Relaxed surfaces of NiCd (Fd-3m)

Miller indices refer to the conventional cell with roughly a = 11.4 Å. A slab's termination, or an adsorbate's site, needn't be the most stable one. Unless it was free, the lattice is the bulk crystal's, which may come from another functional.

A (111) slab (48 Cd and 48 Ni atoms, net moment 20 μB), relaxed in r2SCAN:
96
Lattice="8.0248 0 0 0 13.8994 0 0 0 27.4845" pbc="T T F"
Ni 2.006 1.16 7.313
Cd 4.322 13.733 7.742
Cd 7.715 13.733 7.742
Cd 2.006 3.826 7.752
Cd 0.312 6.761 7.801
Cd 3.701 6.761 7.801
Cd 6.019 10.789 7.792
Ni 0.764 1.877 9.196
Ni 3.248 1.877 9.196
Cd 4.484 4.363 9.246
Cd 7.553 4.363 9.246
Ni 6.019 6.7 9.178
Cd 2.006 8.662 9.215
Ni 4.8 8.809 9.17
Ni 7.237 8.809 9.17
Cd 0.464 11.314 9.232
Cd 3.549 11.314 9.232
Ni 2.006 13.623 9.188
Cd 6.019 1.685 9.259
Ni 6.019 12.753 9.745
Ni 2.006 5.777 9.768
Ni 2.006 3.478 10.509
Ni 0.002 6.952 10.485
Ni 4.011 6.952 10.485
Ni 6.019 10.424 10.476
Ni -0.001 13.896 10.499
Ni 4.013 13.896 10.499
Ni 2.006 1.155 11.232
Ni 6.019 8.111 11.237
Cd 4.421 2.555 11.623
Cd 7.617 2.555 11.623
Cd 6.019 5.336 11.612
Cd 0.403 9.496 11.597
Cd 3.609 9.496 11.597
Cd 2.006 12.26 11.61
Ni 6.019 0.269 11.784
Ni 0.764 5.081 11.79
Ni 3.249 5.081 11.79
Ni 2.006 7.223 11.778
Ni 4.783 12.021 11.771
Ni 7.254 12.021 11.771
Cd 0.41 0.23 13.28
Cd 3.603 0.23 13.28
Cd 2.006 3.004 13.286
Cd 4.422 7.194 13.286
Cd 7.616 7.194 13.286
Cd 6.019 9.949 13.279
Ni 2.006 5.803 13.746
Ni 6.019 12.73 13.738
Cd 6.019 1.629 14.198
Cd 4.422 4.404 14.205
Cd 7.615 4.404 14.205
Cd 2.006 8.583 14.206
Cd 0.409 11.339 14.198
Cd 3.603 11.339 14.198
Ni 2.006 4.364 15.701
Ni 0.771 6.511 15.713
Ni 3.242 6.511 15.713
Ni 6.019 11.31 15.707
Ni 4.776 13.451 15.694
Ni 7.261 13.451 15.694
Cd 0.408 2.078 15.861
Cd 3.604 2.078 15.861
Cd 6.019 6.272 15.874
Cd 4.416 9.036 15.888
Cd 7.622 9.036 15.888
Cd 2.006 13.197 15.872
Ni 2.006 10.421 16.248
Ni 6.019 3.478 16.252
Ni 6.019 1.156 16.976
Ni 0.001 4.637 16.985
Ni 4.012 4.637 16.985
Ni 2.006 8.109 17.009
Ni 4.014 11.581 17
Ni 8.023 11.581 17
Ni 2.006 5.779 17.74
Ni 6.019 12.756 17.716
Cd 0.472 0.271 18.239
Cd 3.541 0.271 18.239
Cd 2.006 2.948 18.225
Ni 4.777 2.756 18.289
Ni 7.261 2.756 18.289
Ni 6.019 4.91 18.296
Cd 4.476 7.219 18.253
Cd 7.561 7.219 18.253
Ni 0.788 9.724 18.315
Ni 3.225 9.724 18.315
Cd 6.019 9.871 18.269
Ni 2.006 11.833 18.306
Cd 6.019 0.807 19.732
Cd 0.309 4.799 19.742
Cd 3.703 4.799 19.742
Cd 2.006 7.744 19.692
Cd 4.324 11.772 19.683
Cd 7.713 11.772 19.683
Ni 6.019 3.474 20.171

A (111) slab (24 Cd and 24 Ni atoms, net moment 10.4 μB), relaxed in r2SCAN with the first 20 atoms held:
48
Lattice="8.0248 0 0 -4.0124 6.9497 0 0 0 27.0049" pbc="T T F"
Ni 6.019 1.158 11.161
Cd 0.416 2.557 11.625
Cd 3.597 2.557 11.625
Cd 2.006 5.311 11.625
Ni 2.006 0.269 11.79
Ni -0.77 5.078 11.79
Ni 4.783 5.078 11.79
Cd 4.428 0.24 13.263
Cd 7.609 0.24 13.263
Cd 6.019 2.995 13.263
Ni -2.006 5.791 13.742
Cd 2.006 1.638 14.222
Cd 0.416 4.393 14.222
Cd 3.597 4.393 14.222
Ni -2.006 4.364 15.695
Ni -3.242 6.505 15.695
Ni -0.77 6.505 15.695
Cd -0.416 2.077 15.86
Cd 4.428 2.077 15.86
Cd 2.006 6.271 15.86
Ni 6.019 1.158 7.293
Cd -2.006 3.837 7.732
Cd -3.699 6.769 7.732
Cd -0.314 6.769 7.732
Ni -0.758 1.879 9.167
Ni 4.771 1.879 9.167
Ni 2.006 6.667 9.167
Cd 2.006 1.686 9.25
Cd 0.457 4.369 9.25
Cd 3.556 4.369 9.25
Ni -2.006 5.791 9.74
Ni -2.006 3.48 10.49
Ni -4.008 6.947 10.49
Ni -0.004 6.947 10.49
Ni 2.006 3.475 16.253
Ni 2.006 1.158 16.999
Ni -0.001 4.634 16.999
Ni 4.013 4.634 16.999
Ni -2.006 5.791 17.703
Cd 4.49 0.276 18.254
Cd 7.547 0.276 18.254
Ni 0.786 2.771 18.302
Ni 3.226 2.771 18.302
Cd 6.019 2.923 18.254
Ni 2.006 4.883 18.302
Cd 2.006 0.805 19.683
Cd -0.306 4.81 19.683
Cd 4.318 4.81 19.683

A (331) slab (48 Cd and 48 Ni atoms, net moment 19.3 μB), relaxed in r2SCAN with the first 43 atoms held:
96
Lattice="8.0248 0 0 4.0124 17.4897 0 0 0 26.2016" pbc="T T F"
Cd 4.428 2.666 11.042
Cd 7.609 2.666 11.042
Ni 2.006 4.142 11.122
Ni 4.012 12.887 11.122
Ni 8.025 12.887 11.122
Cd 4.428 5.618 11.201
Cd 7.609 5.618 11.201
Ni 4.783 10.656 11.648
Ni 7.255 10.656 11.648
Cd 10.031 10.934 11.582
Cd 4.428 17.394 11.693
Cd 7.609 17.394 11.693
Cd 6.019 8.173 12.233
Ni 10.031 13.701 12.2
Ni 2.006 2.088 12.397
Ni 6.019 12.641 12.45
Ni 10.031 16.109 12.423
Ni 6.019 1.027 12.647
Cd 2.006 6.556 12.614
Ni 3.242 4.072 13.199
Ni 8.795 4.072 13.199
Cd 4.428 14.824 13.153
Cd 7.609 14.824 13.153
Cd 6.019 3.794 13.265
Cd 3.597 9.11 13.646
Cd 8.441 9.11 13.646
Ni 4.012 1.841 13.725
Ni 8.025 1.841 13.725
Ni 6.019 10.586 13.725
Cd 3.597 12.062 13.804
Cd 8.441 12.062 13.804
Cd 6.019 17.378 14.186
Cd 4.428 6.348 14.297
Cd 7.609 6.348 14.297
Ni 8.795 17.099 14.251
Ni 11.267 17.099 14.251
Ni 2.006 2.655 14.803
Cd 10.031 14.616 14.836
Ni 2.006 5.063 15.027
Ni 6.019 8.531 15.001
Ni 6.019 1.595 15.053
Cd 6.019 12.999 15.218
Ni 2.006 7.471 15.251
Ni 6.019 6.828 7.423
Cd 6.019 11.069 7.52
Ni 2.006 5.665 7.683
Cd 2.006 8.327 7.884
Ni 4.781 8.72 8.107
Ni 7.256 8.72 8.107
Cd 4.334 13.753 8.515
Cd 7.703 13.753 8.515
Ni 4.011 6.487 8.563
Ni 8.026 6.487 8.563
Ni 10.031 15.153 8.604
Cd 6.019 4.524 8.788
Cd 3.512 10.954 8.982
Cd 8.526 10.954 8.982
Ni 3.255 4.279 9.129
Ni 8.783 4.279 9.129
Cd 2.006 1.925 9.593
Ni 6.019 7.278 9.708
Ni 10.031 13.114 9.798
Ni 2.006 6.263 9.931
Ni 6.019 9.71 9.855
Cd 10.031 17.461 9.994
Ni 6.019 12.113 10.056
Cd 3.579 8.419 10.546
Cd 8.458 8.419 10.546
Cd 6.019 14.926 10.628
Ni 8.783 15.116 10.611
Ni 11.279 15.116 10.611
Cd 4.477 3.787 15.827
Cd 7.56 3.787 15.827
Ni 4.769 10.519 15.782
Ni 7.268 10.519 15.782
Cd 10.031 10.192 15.886
Ni 4.022 8.255 16.303
Ni 8.016 8.255 16.303
Cd 4.456 15.59 16.282
Cd 7.581 15.59 16.282
Ni 10.031 16.951 16.258
Cd 0.273 1.04 16.406
Cd 3.74 1.04 16.406
Ni 3.22 6.055 16.841
Ni 8.818 6.055 16.841
Cd 6.019 6.22 16.818
Cd 3.573 12.778 16.932
Cd 8.464 12.778 16.932
Cd 2.006 3.673 17.359
Ni 6.019 9.097 17.371
Ni 6.019 11.527 17.514
Ni 2.006 8.038 17.653
Cd 3.712 10.189 18.323
Cd 8.325 10.189 18.323
Cd 4.351 7.415 18.861
Cd 7.686 7.415 18.861

A (110) slab (36 Cd and 36 Ni atoms, net moment 14.7 μB), relaxed in r2SCAN with the first 30 atoms held:
72
Lattice="8.0248 0 0 0 11.3488 0 0 0 26.0628" pbc="T T F"
Ni 2.006 0.545 10.848
Ni 6.019 10.804 10.848
Cd 4.428 4.256 11.202
Cd 7.609 4.256 11.202
Cd 0.416 7.093 11.202
Cd 3.597 7.093 11.202
Ni 2.006 2.837 11.618
Ni 6.019 8.512 11.618
Cd 4.428 1.419 12.034
Cd 7.609 1.419 12.034
Cd 0.416 9.93 12.034
Cd 3.597 9.93 12.034
Ni 2.006 5.13 12.388
Ni 6.019 6.219 12.388
Cd 2.006 0.831 13.624
Ni 0.77 3.382 13.624
Ni 3.242 3.382 13.624
Cd 6.019 3.668 13.624
Ni 0 5.674 13.624
Ni 4.012 5.674 13.624
Cd 2.006 7.681 13.624
Ni 4.783 7.967 13.624
Ni 7.255 7.967 13.624
Cd 6.019 10.518 13.624
Ni 2.006 5.13 14.86
Ni 6.019 6.219 14.86
Cd 4.428 1.419 15.215
Cd 7.609 1.419 15.215
Cd 0.416 9.93 15.215
Cd 3.597 9.93 15.215
Cd 4.289 1.406 7.222
Cd 7.748 1.406 7.222
Cd 0.277 9.943 7.222
Cd 3.735 9.943 7.222
Ni 2.006 2.888 7.696
Ni 6.019 8.461 7.696
Cd 4.468 4.231 7.976
Cd 7.569 4.231 7.976
Cd 0.456 7.118 7.976
Cd 3.557 7.118 7.976
Ni 2.006 0.541 8.368
Ni 6.019 10.808 8.368
Cd 2.006 4.865 9.535
Cd 6.019 6.483 9.535
Ni 0 0 9.643
Ni 4.012 0 9.643
Cd 6.019 1.965 9.594
Ni 0.767 2.301 9.624
Ni 3.245 2.301 9.624
Ni 4.78 9.048 9.624
Ni 7.258 9.048 9.624
Cd 2.006 9.384 9.594
Ni 2.006 2.842 15.593
Ni 6.019 8.507 15.593
Cd 4.486 4.262 16.146
Cd 7.551 4.262 16.146
Cd 0.473 7.087 16.146
Cd 3.539 7.087 16.146
Ni 2.006 0.519 16.307
Ni 6.019 10.83 16.307
Ni 0.766 2.271 17.529
Ni 3.246 2.271 17.529
Ni 4.779 9.078 17.529
Ni 7.259 9.078 17.529
Ni 0 0 17.593
Ni 4.012 0 17.593
Cd 2.006 4.659 17.609
Cd 6.019 6.69 17.609
Cd 6.019 1.947 17.821
Cd 2.006 9.402 17.821
Ni 2.006 0.595 18.635
Ni 6.019 10.754 18.635

A (311) slab (36 Cd and 36 Ni atoms, net moment 15.1 μB), relaxed in r2SCAN with the first 30 atoms held:
72
Lattice="8.0248 0 0 -4.0124 13.3077 0 0 0 24.5591" pbc="T T F"
Ni 2.006 0.886 10.526
Cd 6.019 3.984 10.465
Cd 0.416 5.673 10.612
Cd 3.597 5.673 10.612
Ni -0.77 8.236 10.854
Ni 4.783 8.236 10.854
Cd 2.006 8.114 11.113
Ni -2.006 10.283 11.217
Cd 2.006 12.452 11.321
Ni -3.242 12.33 11.58
Ni -0.77 12.33 11.58
Cd -0.416 1.586 11.822
Cd 4.428 1.586 11.822
Ni 6.019 6.373 11.908
Cd 2.006 3.275 11.968
Cd 0.416 10.054 12.677
Cd 3.597 10.054 12.677
Ni 2.006 0.605 12.928
Ni 2.006 5.908 12.893
Ni 0 7.259 12.928
Ni 4.012 7.259 12.928
Ni -2.006 8.609 12.962
Cd -0.416 4.463 13.178
Cd 4.428 4.463 13.178
Ni 2.006 8.145 13.947
Cd -2.006 11.242 13.887
Cd 0.416 12.932 14.034
Cd 3.597 12.932 14.034
Ni 0.77 2.187 14.276
Ni 3.242 2.187 14.276
Cd -0.278 11.763 7.269
Cd 4.291 11.763 7.269
Cd 2.006 0.748 7.645
Ni 4.825 0.921 7.553
Ni 7.212 0.921 7.553
Ni 6.019 2.997 7.943
Cd 2.006 5.111 7.952
Ni -0.762 5.013 8.315
Ni 4.774 5.013 8.315
Cd 0.305 7.517 8.305
Cd 3.707 7.517 8.305
Cd -2.006 9.334 8.549
Ni 2.006 12.39 8.545
Cd 0.456 2.762 9.029
Cd 3.556 2.762 9.029
Ni -2.006 6.7 9.437
Ni -2.006 11.932 9.507
Ni -0.005 13.281 9.537
Ni 4.018 13.281 9.537
Ni 6.019 1.362 9.628
Cd 0.475 10.428 9.706
Cd 3.537 10.428 9.706
Cd 6.019 2.126 14.453
Ni 2.006 4.245 14.636
Cd 6.019 6.38 14.821
Ni 0.759 6.287 14.984
Ni 3.254 6.287 14.984
Ni 2.006 0.355 15.345
Cd -0.362 8.779 15.31
Cd 4.375 8.779 15.31
Cd 2.006 10.517 16.069
Cd -0.37 4.019 16.245
Cd 4.383 4.019 16.245
Ni 2.006 7.917 16.245
Ni 2.006 13.159 16.199
Ni -0.053 1.279 16.252
Ni 4.066 1.279 16.252
Ni 2.006 2.575 16.306
Cd -3.553 12.043 16.763
Cd -0.46 12.043 16.763
Ni 6.019 2.1 17.119
Cd 2.006 5.419 17.166
